Relaxed structures from a DFT study of Cu (Fm-3m); in compression along [100]

They can include metastable forms, forms that only their symmetry keeps from distorting, and reference structures, such as a clean host or a free molecule. Many lattices were held, and may come from another functional.

The crystal (Cu), relaxed in r2SCAN with its compressive strain held at 0.8% and its other strains free:
{"group": "I4/mmm", "cell": {"a": 2.535, "c": 3.545}, "sites": [["Cu", "2a", 0, 0, 0]]}

The crystal (Cu), relaxed in r2SCAN with its compressive strain held at 2% and its other strains free:
{"group": "I4/mmm", "cell": {"a": 2.549, "c": 3.502}, "sites": [["Cu", "2a", 0, 0, 0]]}

The crystal (Cu), relaxed in r2SCAN with its compressive strain held at 4% and its other strains free:
{"group": "I4/mmm", "cell": {"a": 2.573, "c": 3.43}, "sites": [["Cu", "2a", 0, 0, 0]]}

The crystal (Cu), relaxed in r2SCAN with its compressive strain held at 6% and its other strains free:
{"group": "I4/mmm", "cell": {"a": 2.599, "c": 3.359}, "sites": [["Cu", "2a", 0, 0, 0]]}

The crystal (Cu), relaxed in r2SCAN with its compressive strain held at 8% and its other strains free:
{"group": "I4/mmm", "cell": {"a": 2.627, "c": 3.287}, "sites": [["Cu", "2a", 0, 0, 0]]}

The crystal (Cu), relaxed in r2SCAN with its compressive strain held at 10% and its other strains free:
{"group": "I4/mmm", "cell": {"a": 2.658, "c": 3.216}, "sites": [["Cu", "2a", 0, 0, 0]]}

The crystal (Cu), relaxed in r2SCAN with its compressive strain held at 12% and its other strains free:
{"group": "I4/mmm", "cell": {"a": 2.69, "c": 3.145}, "sites": [["Cu", "2a", 0, 0, 0]]}

The crystal (Cu), relaxed in r2SCAN with its compressive strain held at 8.64% and its other strains free:
{"group": "I4/mmm", "cell": {"a": 2.637, "c": 3.265}, "sites": [["Cu", "2a", 0, 0, 0]]}

The crystal (Cu), relaxed in r2SCAN with its compressive strain held at 7% and its other strains free:
{"group": "I4/mmm", "cell": {"a": 2.613, "c": 3.323}, "sites": [["Cu", "2a", 0, 0, 0]]}

The crystal (Cu), relaxed in r2SCAN with its compressive strain held at 7.5% and its other strains free:
{"group": "I4/mmm", "cell": {"a": 2.62, "c": 3.305}, "sites": [["Cu", "2a", 0, 0, 0]]}

The crystal (Cu), relaxed in r2SCAN with its compressive strain held at 8.32% and its other strains free:
{"group": "I4/mmm", "cell": {"a": 2.632, "c": 3.276}, "sites": [["Cu", "2a", 0, 0, 0]]}

The crystal (Cu), relaxed in PBEsol with its compressive strain held at 0.8% and its other strains free:
{"group": "I4/mmm", "cell": {"a": 2.528, "c": 3.535}, "sites": [["Cu", "2a", 0, 0, 0]]}

The crystal (Cu), relaxed in PBEsol with its compressive strain held at 2% and its other strains free:
{"group": "I4/mmm", "cell": {"a": 2.541, "c": 3.492}, "sites": [["Cu", "2a", 0, 0, 0]]}

The crystal (Cu), relaxed in PBEsol with its compressive strain held at 4% and its other strains free:
{"group": "I4/mmm", "cell": {"a": 2.565, "c": 3.421}, "sites": [["Cu", "2a", 0, 0, 0]]}

The crystal (Cu), relaxed in PBEsol with its compressive strain held at 6% and its other strains free:
{"group": "I4/mmm", "cell": {"a": 2.591, "c": 3.349}, "sites": [["Cu", "2a", 0, 0, 0]]}

The crystal (Cu), relaxed in PBEsol with its compressive strain held at 8% and its other strains free:
{"group": "I4/mmm", "cell": {"a": 2.62, "c": 3.278}, "sites": [["Cu", "2a", 0, 0, 0]]}

The crystal (Cu), relaxed in PBEsol with its compressive strain held at 10% and its other strains free:
{"group": "I4/mmm", "cell": {"a": 2.65, "c": 3.207}, "sites": [["Cu", "2a", 0, 0, 0]]}

The crystal (Cu), relaxed in PBEsol with its compressive strain held at 12% and its other strains free:
{"group": "I4/mmm", "cell": {"a": 2.682, "c": 3.136}, "sites": [["Cu", "2a", 0, 0, 0]]}

The crystal (Cu), relaxed in PBEsol with its compressive strain held at 8.64% and its other strains free:
{"group": "I4/mmm", "cell": {"a": 2.629, "c": 3.255}, "sites": [["Cu", "2a", 0, 0, 0]]}

The crystal (Cu), relaxed in RPBE with its compressive strain held at 0.8% and its other strains free:
{"group": "I4/mmm", "cell": {"a": 2.606, "c": 3.644}, "sites": [["Cu", "2a", 0, 0, 0]]}

The crystal (Cu), relaxed in RPBE with its compressive strain held at 2% and its other strains free:
{"group": "I4/mmm", "cell": {"a": 2.62, "c": 3.599}, "sites": [["Cu", "2a", 0, 0, 0]]}

The crystal (Cu), relaxed in RPBE with its compressive strain held at 4% and its other strains free:
{"group": "I4/mmm", "cell": {"a": 2.644, "c": 3.526}, "sites": [["Cu", "2a", 0, 0, 0]]}

The crystal (Cu), relaxed in RPBE with its compressive strain held at 6% and its other strains free:
{"group": "I4/mmm", "cell": {"a": 2.671, "c": 3.453}, "sites": [["Cu", "2a", 0, 0, 0]]}

The crystal (Cu), relaxed in RPBE with its compressive strain held at 8% and its other strains free:
{"group": "I4/mmm", "cell": {"a": 2.7, "c": 3.379}, "sites": [["Cu", "2a", 0, 0, 0]]}

The crystal (Cu), relaxed in RPBE with its compressive strain held at 10% and its other strains free:
{"group": "I4/mmm", "cell": {"a": 2.731, "c": 3.306}, "sites": [["Cu", "2a", 0, 0, 0]]}

The crystal (Cu), relaxed in RPBE with its compressive strain held at 12% and its other strains free:
{"group": "I4/mmm", "cell": {"a": 2.764, "c": 3.232}, "sites": [["Cu", "2a", 0, 0, 0]]}

The crystal (Cu), relaxed in RPBE with its compressive strain held at 8.8% and its other strains free:
{"group": "I4/mmm", "cell": {"a": 2.712, "c": 3.35}, "sites": [["Cu", "2a", 0, 0, 0]]}
